Relaxed structures from a DFT study of interstitial C at the (101) twin boundary in MnP-type NiSi

They can include metastable forms and reference structures, such as a clean host or a free molecule. Learned potentials proposed many of the starting structures, and made any amorphous part.

A slab (CNi112Si112), relaxed in r2SCAN with the first 40 atoms held:
225
Lattice="6.6893 7.5588 0 -6.6893 7.5588 0 0 0 38.27" pbc="T T F"
Ni -0.835 4.032 16.086
Ni -0.835 11.591 16.086
Ni 2.51 3.987 16.232
Si -2.513 5.596 16.167
Si 0.843 5.596 16.166
Si 4.176 5.596 16.167
Ni 2.51 11.546 16.232
Si 0.843 13.155 16.166
Ni -5.717 7.916 16.297
Ni -2.641 7.917 16.297
Ni 0.972 7.916 16.297
Ni 4.048 7.916 16.297
Ni -2.233 2.606 17.647
Ni 0.563 2.605 17.648
Ni -2.233 10.165 17.647
Ni 0.563 10.163 17.648
Si -0.835 8.24 17.679
Si 5.854 8.24 17.679
Si -4.179 8.942 17.774
Si 2.51 8.942 17.774
Si -4.178 5.164 18.203
Si 2.511 5.164 18.203
Si -0.835 4.461 18.295
Ni -2.232 6.383 18.331
Ni 0.562 6.382 18.329
Ni 4.457 6.383 18.331
Si -0.835 12.02 18.295
Ni 0.562 13.941 18.329
Ni -2.638 4.144 19.686
Ni 0.971 4.143 19.681
Ni -2.638 11.704 19.686
Ni 0.971 11.702 19.681
Si 0.845 1.825 19.814
Ni -4.18 7.777 19.752
Ni 2.509 7.777 19.752
Si -2.514 9.383 19.81
Si 0.845 9.383 19.814
Si 4.175 9.383 19.81
Ni -0.833 7.823 19.89
Ni 5.856 7.823 19.89
Ni -0.836 3.484 6.492
Ni 2.509 3.481 6.495
Si -4.181 5.721 6.547
Si -0.836 5.727 6.55
Si 2.511 5.721 6.547
Ni -5.85 7.28 6.547
Ni -2.513 7.28 6.547
Ni 0.842 7.28 6.547
Ni 4.18 7.28 6.547
Ni -0.836 11.04 6.492
Ni 2.509 11.039 6.495
Si -0.835 13.283 6.549
Si -0.836 1.275 7.084
Si -4.182 8.833 7.093
Si -0.836 8.832 7.085
Si 2.51 8.833 7.093
Si -2.506 3.149 7.879
Si 0.835 3.148 7.879
Si -2.506 10.707 7.879
Si 0.835 10.706 7.879
Si -2.507 6.268 8.538
Si 0.837 6.269 8.537
Si 4.184 6.268 8.538
Si 0.836 13.827 8.537
Ni -0.835 4.717 8.748
Ni 2.51 4.717 8.747
Ni -0.835 12.275 8.748
Ni 2.509 12.276 8.747
Ni 0.83 0.975 8.787
Ni -2.503 8.534 8.787
Ni 0.832 8.534 8.787
Ni 4.188 8.534 8.787
Ni -4.181 6.922 10.149
Ni 2.51 6.922 10.149
Ni -2.508 3.211 10.177
Ni 0.835 3.211 10.177
Ni -0.836 6.92 10.155
Ni 5.854 6.92 10.155
Ni -2.508 10.77 10.177
Ni 0.836 10.77 10.177
Si -0.837 1.619 10.319
Si -4.182 9.183 10.303
Si -0.837 9.178 10.319
Si 2.509 9.183 10.303
Si -0.834 4.714 10.987
Si 2.511 4.719 10.982
Si -0.834 12.272 10.987
Si 2.511 12.278 10.982
Si -5.854 6.638 11.704
Si -2.505 6.638 11.704
Si 0.835 6.638 11.704
Si 4.184 6.638 11.704
Si 0.837 2.176 12.282
Si -2.505 9.734 12.283
Si 0.837 9.735 12.282
Si 4.184 9.734 12.283
Ni -4.18 8.158 12.445
Ni 2.51 8.157 12.445
Ni -0.833 8.156 12.487
Ni 5.856 8.156 12.487
Ni -2.512 4.431 12.55
Ni 0.845 4.431 12.55
Ni -2.512 11.989 12.55
Ni 0.845 11.99 12.55
Ni -0.836 2.787 13.848
Ni -0.836 10.346 13.848
Ni -4.18 10.383 13.854
Ni 2.509 10.383 13.853
Ni -5.858 6.643 13.975
Ni -2.504 6.643 13.974
Ni 0.832 6.643 13.975
Ni 4.186 6.643 13.975
Si -0.836 5.077 14.112
Si -0.835 12.636 14.112
Si -4.18 5.074 14.173
Si 2.509 5.074 14.173
Si -4.18 8.181 14.673
Si 2.51 8.181 14.673
Si -0.835 8.145 14.797
Si 5.854 8.145 14.797
Si 0.834 2.522 15.405
Si -2.506 10.081 15.405
Si 0.834 10.081 15.405
Si 4.183 10.081 15.405
Si -2.505 6.31 20.571
Si 0.834 6.307 20.569
Si 4.185 6.31 20.571
Si 0.833 13.866 20.569
Si -0.833 4.371 21.177
Si -0.833 11.931 21.178
Si 2.508 4.408 21.302
Si 2.508 11.965 21.301
Si -4.18 8.862 21.812
Si 2.51 8.862 21.813
Si -0.835 1.304 21.871
Si -0.834 8.863 21.869
Ni -2.503 2.867 22.013
Ni 0.832 2.869 22.01
Ni -2.503 10.428 22.008
Ni 0.831 10.428 22.01
Ni -4.184 6.612 22.121
Ni -0.833 6.576 22.126
Ni 2.508 6.612 22.121
Ni -0.834 14.135 22.126
Ni -5.846 8.22 23.448
Ni -2.512 8.216 23.436
Ni 0.846 8.22 23.448
Ni 4.177 8.216 23.444
Ni -0.826 4.373 23.485
Ni 2.507 4.374 23.53
Ni -0.83 11.933 23.488
Ni 2.504 11.931 23.528
Si -2.505 5.948 23.661
Si 0.841 5.965 23.683
Si 4.184 5.952 23.67
Si 0.833 13.524 23.684
Si -2.505 2.86 24.28
Si 0.834 2.861 24.283
Si -2.505 10.417 24.273
Si 0.835 10.42 24.284
Si -0.829 0.936 25.024
Si -4.18 8.499 25.018
Si -0.832 8.494 25.013
Si 2.506 8.501 25.029
Si -4.181 5.408 25.629
Si -0.834 5.4 25.615
Si 2.504 5.411 25.642
Si -0.831 12.961 25.628
Ni -0.841 3.145 25.842
Ni 2.516 3.149 25.847
Ni -5.852 6.99 25.827
Ni -2.506 6.985 25.753
Ni 0.832 6.99 25.826
Ni 4.183 6.994 25.77
Ni -0.843 10.704 25.842
Ni 2.515 10.707 25.848
Ni -2.505 4.724 27.17
Ni 0.818 4.786 27.175
Ni 4.184 4.765 27.186
Ni 0.857 12.345 27.175
Ni -0.818 0.938 27.303
Ni -4.172 8.486 27.285
Ni -0.841 8.486 27.285
Ni 2.495 8.497 27.302
Si 0.855 2.499 27.413
Si 0.82 10.058 27.413
Si -2.507 10.067 27.455
Si 4.183 10.059 27.491
Si -2.507 6.912 27.978
Si 4.183 6.97 27.996
Si -5.82 6.994 28.165
Si 0.805 6.995 28.165
Si 2.475 5.098 28.725
Si -0.799 12.657 28.725
Si -4.167 5.031 28.758
Si -0.845 5.032 28.758
Si -0.819 2.005 29.447
Ni 0.869 3.537 29.393
Si 2.494 9.565 29.448
Ni 0.805 11.096 29.393
Si -4.123 9.531 29.481
Si -0.893 9.53 29.478
Ni -2.507 11.211 29.494
Ni -2.506 3.589 29.642
Ni -3.984 7.199 29.621
Ni -1.032 7.2 29.622
Ni 2.655 7.233 29.645
Ni 5.709 7.233 29.647
Si -2.508 5.839 30.914
Si 4.182 6.105 30.947
Ni -0.405 5.021 30.971
Ni 2.189 5.027 31.002
Si -5.81 6.969 31.047
Si 0.795 6.97 31.046
Ni -0.515 12.584 31.002
Ni 2.08 12.58 30.972
Si 4.182 9.497 31.394
C -2.508 11.896 31.443
Ni -0.369 1.279 31.515
Ni -4.506 8.847 31.547
Ni -0.507 8.849 31.544
Ni 2.044 8.837 31.516
Si 0.92 3.126 31.638
Si -2.506 10.053 31.602
Si 0.757 10.686 31.639

A slab (CNi112Si112), relaxed in r2SCAN with the first 40 atoms held:
225
Lattice="6.6893 7.5588 0 -6.6893 7.5588 0 0 0 38.27" pbc="T T F"
Ni -0.835 4.032 16.086
Ni -0.835 11.591 16.086
Ni 2.51 3.987 16.232
Si -2.513 5.596 16.167
Si 0.843 5.596 16.166
Si 4.176 5.596 16.167
Ni 2.51 11.546 16.232
Si 0.843 13.155 16.166
Ni -5.717 7.916 16.297
Ni -2.641 7.917 16.297
Ni 0.972 7.916 16.297
Ni 4.048 7.916 16.297
Ni -2.233 2.606 17.647
Ni 0.563 2.605 17.648
Ni -2.233 10.165 17.647
Ni 0.563 10.163 17.648
Si -0.835 8.24 17.679
Si 5.854 8.24 17.679
Si -4.179 8.942 17.774
Si 2.51 8.942 17.774
Si -4.178 5.164 18.203
Si 2.511 5.164 18.203
Si -0.835 4.461 18.295
Ni -2.232 6.383 18.331
Ni 0.562 6.382 18.329
Ni 4.457 6.383 18.331
Si -0.835 12.02 18.295
Ni 0.562 13.941 18.329
Ni -2.638 4.144 19.686
Ni 0.971 4.143 19.681
Ni -2.638 11.704 19.686
Ni 0.971 11.702 19.681
Si 0.845 1.825 19.814
Ni -4.18 7.777 19.752
Ni 2.509 7.777 19.752
Si -2.514 9.383 19.81
Si 0.845 9.383 19.814
Si 4.175 9.383 19.81
Ni -0.833 7.823 19.89
Ni 5.856 7.823 19.89
Ni -0.835 3.487 6.493
Ni 2.51 3.484 6.496
Si -4.18 5.724 6.548
Si 2.512 5.725 6.548
Ni -5.849 7.283 6.547
Ni -2.512 7.284 6.548
Ni 0.843 7.284 6.547
Ni 4.181 7.283 6.548
Ni -0.835 11.043 6.492
Ni 2.51 11.042 6.496
Si -0.834 13.286 6.55
Si -0.835 5.73 6.55
Si -0.835 1.278 7.084
Si -4.181 8.836 7.094
Si -0.835 8.835 7.086
Si 2.511 8.836 7.094
Si -2.506 3.152 7.88
Si 0.836 3.151 7.88
Si -2.506 10.71 7.88
Si 0.836 10.709 7.88
Si -2.506 6.271 8.538
Si 0.838 6.272 8.538
Si 4.184 6.271 8.538
Si 0.837 13.83 8.538
Ni -0.834 4.72 8.748
Ni 2.511 4.721 8.747
Ni -0.834 12.278 8.748
Ni 2.51 12.279 8.747
Ni 0.831 0.978 8.788
Ni -2.503 8.537 8.788
Ni 0.832 8.537 8.788
Ni 4.188 8.537 8.788
Ni -4.18 6.925 10.149
Ni 2.51 6.925 10.149
Ni -2.507 3.214 10.177
Ni 0.836 3.214 10.177
Ni -0.835 6.922 10.155
Ni 5.855 6.922 10.156
Ni -2.508 10.772 10.177
Ni 0.836 10.772 10.177
Si -0.836 1.622 10.32
Si -4.181 9.186 10.303
Si -0.836 9.18 10.319
Si 2.509 9.186 10.303
Si -4.178 4.722 10.983
Si -0.834 4.716 10.987
Si 2.511 4.722 10.983
Si -0.834 12.275 10.987
Si -5.854 6.64 11.704
Si -2.505 6.64 11.704
Si 0.836 6.64 11.704
Si 4.185 6.64 11.704
Si 0.837 2.178 12.282
Si -2.505 9.736 12.283
Si 0.837 9.737 12.282
Si 4.184 9.736 12.283
Ni -4.179 8.16 12.445
Ni 2.51 8.159 12.445
Ni -0.833 8.158 12.487
Ni 5.856 8.158 12.487
Ni -2.512 4.433 12.55
Ni 0.845 4.433 12.55
Ni -2.511 11.991 12.55
Ni 0.845 11.992 12.55
Ni -0.836 2.788 13.848
Ni -0.836 10.347 13.848
Ni -4.18 10.384 13.854
Ni 2.509 10.384 13.854
Ni -5.858 6.644 13.975
Ni -2.504 6.644 13.975
Ni 0.832 6.644 13.975
Ni 4.186 6.644 13.975
Si -0.835 5.078 14.112
Si -0.835 12.637 14.112
Si -4.18 5.075 14.173
Si 2.51 5.075 14.173
Si -4.18 8.182 14.673
Si 2.51 8.182 14.673
Si -0.835 8.146 14.797
Si 5.854 8.146 14.798
Si 0.835 2.522 15.405
Si -2.506 10.081 15.405
Si 0.835 10.081 15.405
Si 4.183 10.08 15.405
Si -2.504 6.309 20.57
Si 0.833 6.307 20.569
Si 4.184 6.31 20.571
Si 0.835 13.866 20.568
Si -0.833 4.371 21.177
Si -0.833 11.93 21.176
Si 2.507 4.407 21.302
Si 2.508 11.966 21.3
Si -4.18 8.862 21.814
Si 2.507 8.86 21.815
Si -0.832 1.303 21.87
Si -0.835 8.863 21.869
Ni -2.504 2.865 22.006
Ni 0.832 2.867 22.014
Ni -2.503 10.428 22.009
Ni 0.832 10.426 22.011
Ni -4.181 6.612 22.12
Ni -0.835 6.576 22.125
Ni 2.505 6.611 22.123
Ni -0.832 14.134 22.124
Ni -2.51 8.216 23.437
Ni 4.181 8.209 23.434
Ni -0.832 4.371 23.485
Ni 2.506 4.373 23.53
Ni -5.845 8.218 23.454
Ni 0.837 8.216 23.454
Ni -0.828 11.93 23.485
Ni 2.506 11.929 23.524
Si 4.187 5.947 23.666
Si -2.506 5.951 23.67
Si 0.833 5.961 23.684
Si 0.838 13.519 23.678
Si -2.503 2.851 24.268
Si 0.83 2.864 24.288
Si -2.502 10.415 24.276
Si 0.833 10.418 24.287
Si -4.174 8.501 25.021
Si -0.84 8.49 25.027
Si 2.511 8.492 25.016
Si 5.854 8.488 25.023
Si -4.18 5.4 25.627
Si -0.841 5.397 25.619
Si 2.503 5.41 25.636
Si -0.83 12.957 25.619
Ni -0.854 3.137 25.849
Ni 2.518 3.15 25.843
Ni -5.848 6.989 25.817
Ni -2.512 6.984 25.778
Ni 0.831 6.986 25.831
Ni 4.183 6.984 25.766
Ni -0.845 10.7 25.849
Ni 2.526 10.697 25.836
Ni -2.514 4.74 27.188
Ni 4.184 4.732 27.18
Ni 0.825 4.793 27.166
Ni 0.845 12.325 27.159
Ni -4.183 8.497 27.292
Ni -0.841 8.48 27.306
Ni 2.525 8.478 27.287
Ni 5.86 8.491 27.309
Si 0.837 2.505 27.388
Si 0.846 10.037 27.387
Si -2.508 10.065 27.492
Si 4.183 10.066 27.487
Si -2.537 6.942 28.019
Si 4.188 6.924 27.995
Si -5.83 6.973 28.13
Si 0.837 6.984 28.17
Si -4.195 5.049 28.744
Si -0.844 5.06 28.733
Si 2.508 5.051 28.73
Si -0.825 12.574 28.715
Ni 0.847 3.553 29.358
Si 2.522 9.528 29.429
Ni 0.842 11.061 29.376
Si -0.804 2.007 29.502
Si -0.846 9.535 29.458
Si -4.186 9.552 29.456
Ni -2.508 3.613 29.611
Ni -1.009 7.208 29.637
Ni 2.68 7.197 29.627
Ni 5.751 7.214 29.563
Ni -2.509 11.168 29.629
Ni -4.063 7.211 29.652
Ni -0.433 5.027 30.945
Si -2.5 5.847 30.89
Ni -0.37 12.526 30.931
Ni 2.124 5.013 30.956
Si 4.175 5.895 31.029
Ni 2.145 12.538 30.973
Si 0.842 6.937 31.061
Si -5.808 6.879 31.299
Si -2.53 9.541 31.388
Si 4.147 9.674 31.404
Ni -4.648 8.829 31.542
Ni -0.422 8.807 31.534
Ni 2.103 8.799 31.502
Ni -0.529 1.133 31.606
Si 0.705 3.076 31.569
C 5.692 6.767 31.573
Si 0.865 10.647 31.619
